Relaxed surfaces of CdBe3Hg2Zn2Te8 (P-4)

Miller indices refer to the conventional cell with roughly a = 6.1 Å, c = 11.9 Å. A slab's termination, or an adsorbate's site, needn't be the most stable one. Unless it was free, the lattice is the bulk crystal's, which may come from another functional.

A (102) slab (9 Be, 3 Cd, 6 Hg, 24 Te and 6 Zn atoms), relaxed in r2SCAN+rVV10 with the first 16 atoms held:
48
Lattice="6.1194 0 0 0 17.0755 0 0 0 25.4649" pbc="T T F"
Te 4.611 10.642 11.457
Hg 0 4.047 11.69
Te 4.291 6.195 11.672
Cd 0 8.303 11.676
Be 0 12.564 11.668
Zn 0 16.841 11.676
Te 4.447 1.781 11.801
Te 4.762 14.6 11.771
Te 1.358 12.611 13.706
Te 1.672 16.911 13.695
Be 3.06 1.849 13.818
Te 1.829 3.971 13.836
Be 3.06 6.11 13.81
Hg 3.06 10.366 13.797
Zn 3.06 14.648 13.81
Te 1.509 8.02 14.008
Te 4.632 15.092 6.981
Te 4.542 1.868 7.334
Te 4.103 10.559 7.278
Te 4.318 6.112 7.412
Cd 5.685 12.725 7.874
Be 5.706 16.978 7.919
Zn 5.695 4.046 8.015
Hg 5.72 8.43 7.975
Hg 3.206 14.757 9.388
Zn 3.08 1.942 9.517
Te 1.69 4.197 9.45
Be 3.089 6.222 9.5
Be 3.089 10.503 9.486
Te 1.391 16.969 9.458
Te 1.854 8.355 9.572
Te 1.561 12.443 9.747
Te 4.665 6.227 15.712
Te 4.348 1.794 15.896
Be 0.025 8.18 16.002
Te 4.788 10.235 16.02
Zn 0.056 12.473 16.016
Te 4.471 14.492 16.013
Hg 0.09 16.726 16.042
Cd 0.108 3.904 16.092
Zn 2.633 10.344 17.47
Be 2.672 14.609 17.543
Be 2.663 1.632 17.574
Hg 2.62 5.941 17.594
Te 1.206 8.275 18.129
Te 1.548 12.601 18.168
Te 1.721 16.65 18.337
Te 1.561 3.545 18.483

A (102) slab (9 Be, 3 Cd, 6 Hg, 24 Te and 6 Zn atoms), relaxed in r2SCAN+rVV10 with the first 16 atoms held:
48
Lattice="6.1194 0 0 0 17.0755 0 0 0 25.2883" pbc="T T F"
Te 1.358 12.611 11.469
Te 1.672 16.911 11.457
Be 3.06 1.849 11.581
Te 1.829 3.971 11.598
Be 3.06 6.11 11.573
Hg 3.06 10.366 11.559
Zn 3.06 14.648 11.573
Te 1.509 8.02 11.77
Te 4.611 6.256 13.487
Te 4.291 1.809 13.702
Cd 0 3.917 13.706
Be 0 8.178 13.698
Zn 0 12.455 13.706
Hg 0 16.737 13.72
Te 4.762 10.214 13.801
Te 4.447 14.471 13.831
Te 1.616 4.284 6.976
Te 1.319 17.031 7.026
Te 1.791 8.339 7.087
Te 1.319 12.309 7.333
Zn 2.62 2.05 7.834
Be 2.679 6.253 7.819
Hg 2.612 14.714 7.811
Be 2.678 10.413 7.898
Te 4.629 10.604 9.246
Hg 0.1 4.042 9.337
Cd 0.099 8.287 9.33
Zn 0.079 16.836 9.328
Be 0.006 12.552 9.38
Te 4.342 6.19 9.5
Te 4.795 14.606 9.544
Te 4.508 1.793 9.599
Te 1.41 8.206 15.701
Te 1.717 12.519 15.714
Be 3.054 1.741 15.866
Zn 3.111 10.253 15.9
Be 3.11 14.556 15.919
Te 1.845 16.671 15.869
Te 1.526 3.68 16.025
Hg 3.196 5.991 15.95
Be 5.727 3.833 17.402
Hg 5.699 12.281 17.441
Cd 5.704 16.689 17.43
Zn 5.674 8.044 17.465
Te 4.374 1.961 17.905
Te 4.186 14.507 18.091
Te 4.286 10.052 18.238
Te 4.758 5.805 18.286

A (110) slab (9 Be, 3 Cd, 6 Hg, 24 Te and 6 Zn atoms), relaxed in r2SCAN+rVV10 with the first 16 atoms held:
48
Lattice="8.6541 0 0 0 11.9074 0 0 0 25.6202" pbc="T T F"
Te 4.553 1.473 11.517
Hg 2.164 2.958 11.713
Be 6.491 2.966 11.713
Te 0.222 7.449 11.692
Te 4.105 7.449 11.735
Be 2.164 8.942 11.713
Hg 6.491 8.949 11.713
Te 8.428 1.473 11.91
Te 6.469 4.459 13.655
Te 1.967 10.434 13.65
Be 0 0 13.877
Cd 4.327 0 13.877
Zn 0 5.954 13.877
Zn 4.327 5.954 13.877
Te 2.185 4.459 14.099
Te 6.687 10.434 14.103
Te 0.232 1.524 6.989
Te 4.543 7.261 7.225
Te 8.389 7.404 7.25
Te 4.066 1.225 7.429
Hg 6.466 2.52 7.868
Be 2.146 2.561 7.925
Hg 2.176 8.502 7.904
Be 6.411 8.531 7.947
Te 2.147 4.478 9.321
Te 6.318 10.461 9.321
Cd 0.018 0.123 9.425
Zn 4.335 5.983 9.517
Zn 8.642 6.017 9.469
Be 4.323 11.905 9.527
Te 6.512 4.502 9.826
Te 2.336 10.491 9.839
Te 0.202 1.515 15.807
Te 4.506 7.505 15.966
Te 8.465 7.487 16.035
Be 2.167 2.966 16.091
Hg 6.519 3.112 16.146
Be 6.489 8.954 16.092
Te 4.15 1.497 16.234
Hg 2.158 9.116 16.153
Zn 4.344 5.536 17.644
Zn 8.586 5.523 17.688
Be 4.269 11.495 17.666
Cd 0.024 11.48 17.751
Te 2.134 4.262 18.161
Te 6.253 10.235 18.161
Te 6.461 4.421 18.631
Te 2.399 10.398 18.643

A (001) slab (3 Be, 1 Cd, 2 Hg, 8 Te and 2 Zn atoms), relaxed in r2SCAN+rVV10 with the first 6 atoms held:
16
Lattice="6.1194 0 0 0 6.1194 0 0 0 26.2874" pbc="T T F"
Te 4.611 1.829 11.67
Te 1.509 4.291 11.67
Cd 0 0 13.144
Be 3.06 3.06 13.144
Te 1.829 1.509 14.617
Te 4.291 4.611 14.617
Te 1.152 1.509 8.595
Zn 3.06 3.06 8.587
Te 4.968 4.611 8.595
Hg 3.06 0 10.134
Be 0 3.06 10.163
Be 3.06 0 16.127
Hg 0 3.06 16.138
Te 4.241 1.525 17.704
Te 1.878 4.594 17.704
Zn 0 0 17.857

A (103) slab (24 Be, 8 Cd, 16 Hg, 64 Te and 16 Zn atoms), relaxed in r2SCAN+rVV10 with the first 44 atoms held:
128
Lattice="12.2388 0 0 0 21.8817 0 0 0 27.7309" pbc="T T F"
Te 4.611 13.95 11.609
Te 10.73 13.95 11.609
Te 1.672 2.914 11.696
Te 7.791 2.914 11.696
Be 3.06 4.866 12.21
Be 9.179 4.866 12.21
Be 0 15.794 12.191
Be 6.119 15.794 12.191
Te 1.829 6.944 12.641
Te 7.948 6.944 12.641
Te 4.762 17.771 12.689
Te 10.881 17.771 12.689
Be 3.06 9.047 13.033
Be 9.179 9.047 13.033
Zn 0 19.988 13.033
Zn 6.119 19.988 13.033
Te 4.447 0.058 13.548
Te 10.567 0.058 13.548
Te 1.509 10.881 13.599
Te 7.628 10.881 13.599
Hg 3.06 13.224 13.85
Hg 9.179 13.224 13.85
Hg 0 2.303 13.881
Hg 6.119 2.303 13.881
Te 1.358 15.443 14.199
Te 7.477 15.443 14.199
Te 4.291 4.412 14.283
Te 10.41 4.412 14.283
Cd 0 6.48 14.698
Cd 6.119 6.48 14.698
Zn 3.06 17.421 14.698
Zn 9.179 17.421 14.698
Te 4.611 8.816 14.939
Te 10.73 8.816 14.939
Te 1.672 19.662 15.026
Te 7.791 19.662 15.026
Be 0 10.66 15.521
Be 6.119 10.66 15.521
Be 3.06 21.614 15.54
Be 9.179 21.614 15.54
Te 1.829 1.809 15.971
Te 7.948 1.809 15.971
Te 4.762 12.637 16.019
Te 10.881 12.637 16.019
Te 7.432 3.848 7.269
Te 1.181 3.899 7.39
Te 4.019 14.455 7.425
Te 10.194 14.678 7.469
Hg 12.223 13.093 8.045
Hg 3.04 2.167 8.085
Te 1.518 8.05 8.124
Te 4.604 19.079 8.053
Te 10.713 19.194 8.125
Te 7.703 8.169 8.155
Cd 5.521 16.459 8.375
Zn 8.585 5.734 8.46
Cd 11.806 16.726 8.51
Zn 2.577 5.754 8.606
Te 7.859 12.071 9.031
Te 10.68 1.035 9.14
Be 2.686 9.639 9.349
Be 5.791 20.616 9.31
Be 8.756 9.915 9.362
Te 1.967 11.938 9.395
Be 11.815 20.874 9.378
Te 4.919 0.973 9.533
Zn 6.422 3.308 9.488
Be 3.218 14.195 9.589
Zn 12.155 3.112 9.672
Be 9.132 14.063 9.668
Te 4.495 5.136 10.239
Te 10.548 5.171 10.2
Te 7.615 15.994 10.208
Te 1.544 15.992 10.282
Hg 6.227 7.392 10.396
Hg 3.191 18.331 10.379
Hg 9.269 18.277 10.385
Hg 0.033 7.361 10.478
Te 1.413 20.547 10.858
Te 7.553 20.536 10.89
Te 4.355 9.511 11.009
Te 10.442 9.502 10.992
Cd 6.242 11.683 11.25
Zn 9.262 0.741 11.312
Zn 3.024 0.681 11.448
Cd 12.208 11.613 11.415
Be 9.17 3.891 16.297
Zn 6.113 14.837 16.325
Be 3.115 3.859 16.405
Zn 0.106 14.787 16.459
Te 4.482 16.825 16.845
Te 10.615 16.857 16.829
Te 1.57 5.805 16.921
Te 7.693 5.767 16.948
Hg 9.289 8.127 17.308
Hg 3.137 8.186 17.305
Hg 0.094 19.102 17.348
Hg 6.143 19.091 17.258
Te 7.529 10.366 17.509
Te 1.337 10.338 17.557
Te 4.288 21.162 17.604
Te 10.467 21.238 17.602
Zn 2.959 12.432 18.027
Cd 6.022 1.474 18.078
Te 10.926 3.675 18.084
Zn 9.452 12.231 18.194
Cd 0.411 1.241 18.325
Be 5.729 5.647 18.288
Te 7.976 14.616 18.255
Be 11.95 5.857 18.382
Be 2.658 16.611 18.354
Be 8.857 16.867 18.4
Te 4.41 3.702 18.459
Te 1.538 14.548 18.62
Be 8.726 20.687 19.149
Zn 5.655 9.774 19.166
Zn 11.663 9.948 19.329
Be 2.567 20.662 19.284
Te 4.731 7.427 19.51
Te 1.707 18.436 19.528
Hg 9.181 2.36 19.604
Te 10.833 7.494 19.587
Te 7.763 18.56 19.564
Hg 6.084 13.368 19.652
Te 4.218 11.629 20.318
Te 7.522 0.47 20.398
Te 10.412 11.79 20.464
Te 1.634 0.45 20.571
